Relaxed point defects in Zn2Al2Se5 (P21)

Each is one defect in a periodic cell, named by the atoms that it adds and removes. Nearby atoms may have rearranged, and its site needn't be the most stable one. Unless it was free, the lattice is the bulk crystal's, which may come from another functional.

As in place of one Se atom (Al16AsSe39Zn16, charge +1), relaxed in r2SCAN:
72
Lattice="3.4154 -6.4638 9.8043 -3.4154 -6.4638 -9.8043 13.6454 0 0.0059" pbc="T T T"
Al 2.256 -6.476 -9.777
Se 0.949 -5.746 -7.948
Se 7.77 -5.768 -7.769
Zn 2.258 -6.445 -6.025
Se 2.301 -8.929 -5.92
Zn 9.106 -6.443 -5.872
Se 4.591 -5.673 -5.9
Se 11.431 -5.658 -5.885
Se 9.131 -8.94 -5.835
Se -1.193 -8.878 -3.898
Se 5.567 -8.894 -3.899
Al -1.189 -6.475 -3.882
Al 5.603 -6.489 -3.894
Se 1.096 -5.704 -3.945
Zn 1.147 -9.658 -3.844
Zn 7.898 -9.629 -3.782
Se 7.902 -5.713 -3.848
Zn 1.109 -3.227 -3.828
Zn 7.907 -3.229 -3.797
Se 4.561 -5.578 -1.963
Se 9.218 -9.045 -1.864
Se 2.364 -8.934 -1.892
Zn 2.27 -6.52 -1.892
Se 11.369 -5.59 -1.934
Se 2.363 -2.571 -1.881
Se 9.189 -2.477 -1.869
Zn 9.115 -6.61 -1.843
As 0.793 -12.019 -0.408
Se 5.671 -8.874 -0.135
Se 12.444 -8.811 -0.062
Se 12.439 -2.555 -0.051
Se 5.678 -2.422 -0.098
Al 7.905 -9.678 0.005
Al 1.042 -9.586 -0.033
Al 5.714 -6.456 -0.04
Al 12.531 -6.42 0.029
Al 1.095 -3.262 0.008
Al 7.921 -3.252 0.023
Se 1.145 -5.661 0.116
Se 7.969 -5.66 0.107
Se 7.932 -12.109 0.186
Al 12.523 -0.254 0.388
Zn 4.549 -9.785 1.844
Se 4.428 -5.765 1.822
Zn 11.375 -9.792 1.904
Se 2.234 -8.875 1.939
Se 11.293 -5.787 1.946
Zn 4.524 -3.343 1.866
Se 2.228 -2.365 1.941
Se 9.085 -2.372 1.945
Se 9.073 -8.86 1.952
Zn 11.343 -3.386 1.981
Zn 5.81 -6.472 3.644
Zn 12.598 -6.489 3.841
Se 8.112 -5.654 3.832
Al 7.993 -9.735 3.889
Al 14.836 -9.712 3.92
Se 5.711 -8.949 3.896
Al 8.005 -3.249 3.882
Al 14.845 -3.239 3.924
Se 12.542 -8.958 3.96
Se 14.888 -5.642 4.068
Se 4.735 -5.691 5.709
Se 2.21 -8.867 5.923
Se 8.999 -8.891 5.892
Al 2.498 -6.488 5.917
Al 9.016 -6.484 5.871
Se 11.314 -5.674 5.854
Zn 5.736 -6.627 7.81
Zn 11.905 -6.69 7.94
Se 7.988 -5.617 7.851
Se 15.675 -5.446 8.091

As in place of one Se atom (Al16AsSe39Zn16, charge +3), loosely relaxed in r2SCAN:
72
Lattice="3.4154 -6.4638 9.8043 -3.4154 -6.4638 -9.8043 13.6454 0 0.0059" pbc="T T T"
Se 7.876 -5.821 -7.918
Se 1.05 -5.742 -7.942
Se 2.35 -8.976 -5.967
Zn 2.354 -6.5 -6.049
Zn 9.113 -6.487 -5.967
Se 4.657 -5.677 -5.92
Se 11.452 -5.608 -5.887
Se 9.159 -8.949 -5.846
Al 10.998 -3.465 -5.089
Zn 1.156 -9.733 -3.964
Se 1.135 -5.748 -3.983
Se -1.167 -8.929 -3.864
Se 5.641 -8.915 -3.909
Al -1.139 -6.545 -3.918
Al 5.649 -6.518 -3.918
Se 7.921 -5.706 -3.932
Zn 7.965 -9.685 -3.78
Zn 1.197 -3.3 -3.786
Zn 7.796 -3.228 -3.68
Se 2.522 -9.058 -2.087
Zn 2.411 -6.664 -2.073
Se 11.313 -5.574 -2.074
Se 4.608 -5.623 -1.957
Se 9.284 -8.988 -1.87
Zn 9.011 -6.586 -1.886
Se 9.223 -2.531 -1.881
Se 2.401 -2.6 -1.809
Al 1.151 -9.71 -0.352
Se 5.726 -8.907 -0.179
Al 12.356 -6.294 -0.095
Se 1.096 -5.846 -0.065
Se 5.712 -2.452 -0.134
Se 12.538 -2.431 -0.064
Al 12.586 -12.921 0.007
Al 7.985 -9.729 -0.035
Se 12.526 -8.773 0.022
Al 5.759 -6.481 -0.001
Al 7.96 -3.249 0.014
Al 5.754 -0.043 -0.02
Se 7.995 -12.134 0.108
Se 1.19 -12.046 0.116
Se 7.995 -5.664 0.125
Al 1.143 -3.127 0.113
As 0.828 -7.903 1.397
Zn 4.619 -3.417 1.821
Zn 5.2 -9.969 1.875
Se 4.416 -5.841 1.85
Se 11.264 -5.714 1.895
Zn 11.364 -3.278 1.927
Se 9.097 -2.348 1.941
Zn 11.246 -9.913 1.989
Se 9.073 -8.836 1.961
Se 2.331 -2.394 2.016
Zn 5.746 -6.423 3.779
Zn 12.546 -6.37 3.846
Al 8.045 -9.738 3.935
Se 8.075 -5.681 3.884
Se 14.892 -5.661 3.934
Al 8.066 -3.278 3.879
Al 14.85 -3.258 3.946
Se 5.752 -8.93 3.966
Se 12.439 -8.913 3.998
Al 9.051 -6.483 5.911
Se 4.565 -5.756 5.882
Se 11.35 -5.704 5.903
Se 8.944 -8.892 5.965
Se 2.328 -8.82 5.969
Al 2.252 -6.408 5.957
Zn 5.734 -6.607 7.944
Zn 12.529 -6.568 7.931
Se 7.992 -5.63 7.872
Se 14.823 -5.57 7.909

As in place of one Se atom (Al16AsSe39Zn16, charge +2, atomic moments summing to 0.5 μB), relaxed in r2SCAN:
72
Lattice="3.4154 -6.4638 9.8043 -3.4154 -6.4638 -9.8043 13.6454 0 0.0059" pbc="T T T"
Se 7.878 -5.801 -7.923
Se 1.042 -5.713 -7.935
Se 2.333 -8.946 -5.975
Zn 2.337 -6.464 -6.018
Zn 9.127 -6.462 -5.967
Se 9.126 -8.941 -5.866
Se 4.655 -5.657 -5.902
Se 11.431 -5.588 -5.926
Zn 1.087 -9.7 -3.996
Se 1.11 -5.719 -3.973
Se -1.217 -8.886 -3.919
Se 5.632 -8.904 -3.905
Al -1.176 -6.477 -3.941
Al 5.654 -6.505 -3.899
Se 7.934 -5.716 -3.9
Zn 7.96 -9.673 -3.779
Zn 1.058 -3.255 -3.827
Zn 7.799 -3.251 -3.608
Se 2.458 -8.962 -2.143
Se 11.398 -5.671 -1.951
Se 4.594 -5.613 -1.952
Se 9.28 -8.987 -1.865
Zn 2.312 -6.53 -1.948
Se 2.361 -2.576 -1.918
Zn 9.057 -6.572 -1.846
Se 9.223 -2.544 -1.823
Al 1.27 -9.897 -0.425
Se 5.708 -8.888 -0.193
Se 5.679 -2.438 -0.124
Se 12.518 -2.43 -0.109
Al 7.966 -9.726 -0.048
Al 5.743 -6.459 -0.003
Al 12.572 -6.303 0.015
Al 1.128 -3.207 0.005
Al 7.931 -3.232 0.038
Al 5.727 -0.032 -0.019
Al 12.553 -0.019 -0.014
Se 1.204 -12.188 0.054
Se 7.969 -12.129 0.107
Se 1.206 -5.663 0.082
Se 7.976 -5.651 0.139
Se 12.883 -8.786 0.451
As 1.393 -8.648 1.696
Zn 4.551 -3.382 1.832
Zn 5.204 -9.945 1.865
Se 9.047 -8.832 1.947
Se 4.424 -5.821 1.864
Se 11.276 -5.727 1.888
Zn 11.365 -3.29 1.887
Se 2.282 -2.376 1.945
Se 9.087 -2.353 1.959
Zn 11.225 -9.89 2.11
Zn 5.746 -6.404 3.786
Al 8.032 -9.717 3.943
Zn 12.476 -6.413 3.871
Se 8.074 -5.667 3.897
Se 14.827 -5.666 3.913
Al 8.044 -3.264 3.891
Al 14.823 -3.251 3.885
Al 14.545 -9.671 4.018
Se 5.737 -8.91 3.958
Se 12.295 -8.911 4.116
Se 2.177 -8.861 5.834
Al 2.22 -6.457 5.909
Al 9.045 -6.478 5.924
Se 4.522 -5.722 5.85
Se 11.334 -5.694 5.934
Se 8.929 -8.883 5.98
Zn 5.743 -6.631 7.844
Zn 12.528 -6.589 7.946
Se 7.98 -5.601 7.869
Se 14.821 -5.583 7.878

As in place of one Se atom (Al36AsSe89Zn36, charge -1), relaxed in r2SCAN:
162
Lattice="10.23 6.4638 -9.7983 -10.2381 6.4638 -9.8072 -3.4073 12.9275 9.8013" pbc="T T T"
Zn -1.091 12.961 -15.797
Se -1.114 10.458 -15.684
Se 1.215 13.734 -15.684
Se -1.109 16.899 -15.653
Se -4.642 10.495 -13.708
Se 2.183 10.497 -13.714
Al -4.604 12.904 -13.684
Al 2.216 12.911 -13.702
Se -2.312 13.676 -13.728
Zn -2.314 9.727 -13.619
Zn 4.505 9.725 -13.62
Zn -2.307 16.172 -13.618
Se -1.044 10.399 -11.686
Se 5.762 10.407 -11.684
Zn -1.135 12.823 -11.684
Se -5.671 13.777 -11.743
Se 1.154 13.779 -11.742
Se -1.061 16.874 -11.675
Zn -1.141 19.298 -11.686
Se -4.544 10.504 -9.891
Se 2.27 10.506 -9.891
Se -4.557 16.987 -9.895
Se 2.265 16.973 -9.884
Al -4.511 6.462 -9.803
Al 9.151 6.47 -9.797
Al -2.322 9.698 -9.806
Al 4.514 9.693 -9.796
Al -4.511 12.902 -9.802
Al 2.317 12.92 -9.81
Al -2.322 16.149 -9.805
Al -4.507 19.395 -9.808
Al -2.321 22.627 -9.805
Se -9.098 7.286 -9.725
Se -2.267 7.28 -9.721
Se 4.557 7.276 -9.716
Al -9.094 9.744 -9.712
Se -2.269 13.74 -9.715
Se 4.556 13.742 -9.71
Se -2.27 20.212 -9.709
Se -5.765 7.169 -7.941
Se 1.055 7.175 -7.929
Se 7.882 7.184 -7.923
Zn -5.876 9.63 -7.945
Zn 1.132 9.601 -7.919
Zn 8.004 9.619 -7.911
Se -1.155 10.544 -7.857
Se 5.672 10.539 -7.853
As -7.975 10.751 -7.867
Se 1.059 13.636 -7.925
Se -5.756 13.657 -7.925
Zn -5.674 16.068 -7.916
Zn 1.143 16.059 -7.91
Se -7.983 17.006 -7.862
Se -1.16 17.003 -7.857
Se -5.776 20.108 -7.933
Se 1.046 20.105 -7.928
Zn -5.682 22.532 -7.926
Se -1.158 23.481 -7.864
Zn -4.529 6.498 -6.006
Zn 2.303 6.485 -5.986
Al -8.983 9.717 -6.005
Zn -4.522 12.903 -5.997
Zn 2.309 12.944 -5.986
Zn -4.52 19.423 -5.997
Zn 2.303 19.416 -5.996
Se -4.522 3.993 -5.884
Se 2.3 3.991 -5.889
Se -2.194 7.266 -5.898
Se 4.63 7.265 -5.888
Al -2.236 9.675 -5.909
Al 4.603 9.673 -5.91
Se -4.512 10.431 -5.895
Se 2.309 10.451 -5.874
Se -9.018 13.738 -5.892
Se -2.196 13.728 -5.893
Se 4.632 13.729 -5.892
Al -9.052 16.133 -5.91
Al -2.231 16.132 -5.911
Al 4.602 16.136 -5.911
Se -4.515 16.932 -5.871
Se 2.309 16.92 -5.869
Se -2.193 20.201 -5.901
Al -2.23 22.611 -5.919
Se -1.23 4.039 -3.917
Al -1.191 6.447 -3.892
Se -5.721 7.23 -3.933
Se 1.108 7.215 -3.921
Se -8.07 10.48 -3.878
Se -1.202 10.5 -3.91
Se 5.594 10.496 -3.895
Al -8.01 12.873 -3.9
Al -1.186 12.902 -3.894
Al 5.642 12.901 -3.887
Se -5.719 13.678 -3.934
Se 1.107 13.686 -3.924
Se 7.929 13.682 -3.929
Se -8.039 16.97 -3.912
Se -1.218 16.968 -3.911
Se 5.603 16.962 -3.906
Al -8.014 19.375 -3.889
Al -1.185 19.375 -3.898
Se -5.724 20.158 -3.938
Se 1.105 20.153 -3.933
Zn 1.097 3.259 -3.814
Zn -5.737 9.743 -3.838
Zn 1.118 9.703 -3.806
Zn -5.721 16.165 -3.816
Zn 1.105 16.176 -3.81
Se -9.074 13.78 -1.952
Se 2.338 3.925 -1.896
Zn 2.279 6.332 -1.874
Zn -4.55 6.371 -1.9
Se -2.254 7.315 -1.942
Se -4.464 10.402 -1.884
Se 2.365 10.413 -1.873
Zn -4.555 12.823 -1.889
Zn 2.274 12.832 -1.878
Se -2.257 13.779 -1.949
Se 4.568 13.785 -1.945
Se -11.29 16.875 -1.886
Se -4.464 16.87 -1.885
Se 2.358 16.87 -1.877
Zn -11.393 19.304 -1.88
Zn -4.56 19.295 -1.895
Zn 2.277 19.295 -1.893
Se -9.085 20.242 -1.949
Se -2.257 20.237 -1.949
Se 4.568 20.24 -1.947
Se -1.158 4.029 -0.13
Se -1.145 10.515 -0.097
Se -7.966 16.97 -0.106
Se -1.145 16.974 -0.102
Se 5.679 16.977 -0.094
Al -1.091 6.426 -0.002
Al -5.722 9.69 -0.007
Al 1.094 9.686 -0.004
Al -7.923 12.924 -0.01
Al -1.097 12.922 -0.008
Al -5.73 16.154 -0.008
Al 1.095 16.157 0.002
Al -1.091 19.388 -0.005
Se 1.14 7.287 0.081
Se -5.68 13.741 0.088
Se 1.143 13.746 0.095
Se -2.346 7.171 1.876
Zn -2.255 9.587 1.884
Se -4.557 10.539 1.941
Se -2.357 13.639 1.869
Zn -9.094 16.068 1.874
Zn -2.272 16.061 1.875
Se -4.569 17.009 1.934
Se 2.257 17.011 1.942
Zn -1.091 6.441 3.805
Zn -1.106 12.952 3.811
Se -1.104 10.462 3.928
Se -5.603 13.733 3.901
Se 1.221 13.737 3.908
Al -5.64 16.142 3.884
Al 1.185 16.143 3.892
Al -4.594 12.907 5.908
Se -2.308 13.689 5.865
Zn -2.301 9.708 5.99

As in place of one Se atom (Al36AsSe89Zn36, atomic moments summing to 0.5 μB), relaxed in r2SCAN:
162
Lattice="10.23 6.4638 -9.7983 -10.2381 6.4638 -9.8072 -3.4073 12.9275 9.8013" pbc="T T T"
Zn -1.115 12.951 -15.795
Se -1.115 10.457 -15.684
Se 1.201 13.75 -15.678
Se -1.15 16.926 -15.651
Se -4.641 10.497 -13.72
Se 2.179 10.499 -13.71
Al -4.602 12.904 -13.696
Al 2.219 12.905 -13.692
Se -2.311 13.686 -13.725
Zn -2.312 9.721 -13.62
Zn 4.504 9.723 -13.622
Zn -2.336 16.177 -13.591
Se -5.678 13.776 -11.751
Se -1.022 10.401 -11.701
Se 5.759 10.411 -11.688
Zn -1.139 12.824 -11.681
Se 1.154 13.775 -11.741
Se -1.06 16.873 -11.673
Zn -1.147 19.297 -11.676
Se -4.52 10.504 -9.936
Se 2.271 10.514 -9.901
Se -4.561 16.967 -9.893
Se 2.264 16.979 -9.884
Al -2.284 9.692 -9.82
Al 4.509 9.692 -9.802
Al -4.501 12.91 -9.82
Al 2.316 12.925 -9.798
Al -2.318 16.156 -9.795
Al -4.515 19.383 -9.802
Al -2.322 22.626 -9.801
Se -9.105 7.307 -9.738
Se -2.261 7.28 -9.719
Se 4.555 7.278 -9.71
Se -2.27 13.745 -9.706
Se 4.556 13.744 -9.708
Se -2.277 20.211 -9.704
Se -5.757 7.205 -7.936
Se 1.049 7.178 -7.934
Se 7.873 7.185 -7.924
Zn -5.618 9.649 -7.932
Zn 1.146 9.6 -7.926
Zn 7.967 9.608 -7.913
As -7.945 10.344 -7.873
Se -1.148 10.547 -7.861
Se 5.661 10.549 -7.854
Se -5.777 13.598 -7.933
Se 1.049 13.637 -7.921
Zn -5.69 16.031 -7.924
Zn 1.142 16.06 -7.911
Se -7.979 16.995 -7.864
Se -1.154 17.012 -7.855
Se -5.782 20.101 -7.929
Se 1.043 20.105 -7.927
Zn -5.684 22.524 -7.928
Se -1.157 23.488 -7.862
Zn -4.52 6.491 -5.999
Zn 2.302 6.485 -6
Zn -4.51 12.943 -5.987
Zn 2.307 12.949 -5.987
Zn -4.521 19.406 -5.999
Zn 2.302 19.414 -5.995
Se -4.525 3.997 -5.886
Se 2.305 3.992 -5.903
Se -2.19 7.268 -5.904
Se 4.63 7.265 -5.895
Al -2.205 9.675 -5.906
Al 4.596 9.673 -5.908
Se -4.489 10.458 -5.862
Se 2.307 10.456 -5.88
Se -9.018 13.705 -5.892
Se -2.187 13.734 -5.901
Se 4.633 13.731 -5.893
Al -9.05 16.121 -5.921
Al -2.227 16.14 -5.911
Al 4.593 16.139 -5.912
Se -4.523 16.909 -5.884
Se 2.303 16.922 -5.87
Se -2.196 20.199 -5.899
Al -2.23 22.609 -5.918
Al -9.087 9.706 -5.842
Zn 1.098 3.252 -3.852
Se -1.226 4.033 -3.917
Al -1.189 6.441 -3.899
Se -5.721 7.228 -3.934
Se 1.1 7.229 -3.941
Se -1.201 10.498 -3.9
Se 5.578 10.5 -3.891
Al -8.011 12.906 -3.869
Al -1.184 12.904 -3.894
Al 5.635 12.906 -3.885
Se -5.721 13.688 -3.931
Se 1.107 13.685 -3.924
Se 7.926 13.693 -3.915
Se -8.045 16.954 -3.916
Se -1.221 16.964 -3.906
Se 5.597 16.964 -3.906
Al -8.01 19.364 -3.899
Al -1.185 19.371 -3.897
Se -5.719 20.152 -3.938
Se 1.103 20.157 -3.935
Zn -5.723 9.722 -3.814
Zn 1.121 9.716 -3.809
Se -8.052 10.506 -3.842
Zn -5.717 16.177 -3.814
Zn 1.105 16.177 -3.808
Se -2.262 7.335 -1.962
Se -9.078 20.24 -1.955
Se -2.256 20.239 -1.95
Se 2.353 3.948 -1.931
Zn -4.552 6.371 -1.892
Zn 2.262 6.364 -1.908
Se -4.459 10.407 -1.877
Se 2.365 10.396 -1.865
Zn -4.556 12.83 -1.883
Zn 2.264 12.822 -1.875
Se -9.089 13.802 -1.938
Se -2.257 13.772 -1.947
Se 4.56 13.771 -1.938
Se -11.285 16.878 -1.879
Se -4.46 16.867 -1.881
Se 2.362 16.87 -1.877
Zn -11.38 19.303 -1.899
Zn -4.551 19.29 -1.897
Zn 2.264 19.293 -1.891
Se 4.56 20.239 -1.946
Al 1.052 3.267 -0.073
Se -1.196 4.058 -0.126
Se -1.142 10.503 -0.096
Se -7.968 16.979 -0.104
Se -1.143 16.974 -0.111
Se 5.676 16.977 -0.098
Al -1.118 6.463 -0.017
Al -5.726 9.692 -0.002
Al 1.095 9.674 0.005
Al -7.923 12.928 -0.005
Al -1.093 12.917 -0.005
Al -5.729 16.157 -0.005
Al 1.096 16.154 -0.002
Al -7.913 19.393 -0.009
Al -1.092 19.386 -0.008
Al 5.726 19.39 -0.001
Se 1.136 7.251 0.089
Se -5.682 13.745 0.092
Se 1.145 13.741 0.101
Se -2.359 7.182 1.875
Zn -2.268 9.603 1.886
Se -4.565 10.549 1.941
Se -2.362 13.628 1.869
Zn -9.095 16.065 1.873
Zn -2.267 16.051 1.863
Se -4.56 17.007 1.936
Se 2.259 17.009 1.94
Zn -1.118 6.483 3.819
Zn -1.102 12.941 3.803
Se -1.1 10.447 3.932
Se -5.602 13.733 3.899
Se 1.223 13.725 3.901
Al -5.643 16.141 3.879
Al 1.186 16.132 3.882
Al -4.596 12.907 5.905
Se -2.306 13.689 5.858
Zn -2.305 9.72 5.998
